Relaxed structures: P-43m Cu3TaS4(110) on F-43m BP(110)

1 cell of Cu3TaS4(110) on 3 of BP(110), with [001] along [1-1-2]; the film is strained by +1.8% and +1.8% in the plane and −1.1% along its normal. The learned potential PET-MAD placed the film on the substrate, for up to three pairs of terminations. DFT then relaxed up to 6 Å on each side of the interface, with the rest of the substrate held and the rest of the film rigid, and the same atoms of each slab alone.

The strained slab of P-43m Cu3TaS4(110) alone (15 Cu, 20 S and 5 Ta atoms), relaxed in r2SCAN+rVV10:
40
Lattice="3.201 4.527 0 -6.4021 4.527 0 0 0 32" pbc="T T F"
S -3.026 5.237 6.519
Cu -3.779 7.276 6.9
Ta -1.945 6.223 8.337
S 0.335 6.302 8.344
Cu -3.6 3.998 8.421
S -2.753 8.44 8.479
S -2.664 5.128 10.249
Cu -0.302 5.133 10.244
S 0.501 2.877 10.312
Cu -3.523 7.288 10.328
Cu -0.327 1.717 12.191
Ta 1.273 3.976 12.185
S 0.518 6.151 12.184
S -2.821 8.525 12.188
S 0.493 2.889 14.066
S -2.71 5.149 14.12
Cu -0.342 5.101 14.09
Cu -3.544 7.359 14.091
Cu -3.528 3.98 16.001
Ta -1.928 6.24 15.996
S 0.381 6.261 15.999
S -2.684 8.414 15.995
S 0.491 2.885 17.93
Cu -0.343 5.096 17.901
S -2.708 5.152 17.877
Cu -3.543 7.364 17.901
Cu -0.327 1.717 19.812
Ta 1.273 3.976 19.807
S 0.518 6.151 19.805
S -2.821 8.525 19.809
S 0.505 2.88 21.681
Cu -0.29 5.14 21.736
Cu -3.528 7.281 21.666
S -2.649 5.135 21.76
S -2.742 8.443 23.508
Cu -3.596 4.007 23.565
S 0.343 6.315 23.629
Ta -1.934 6.226 23.669
Cu -3.817 7.259 25.041
S -3.052 5.241 25.47
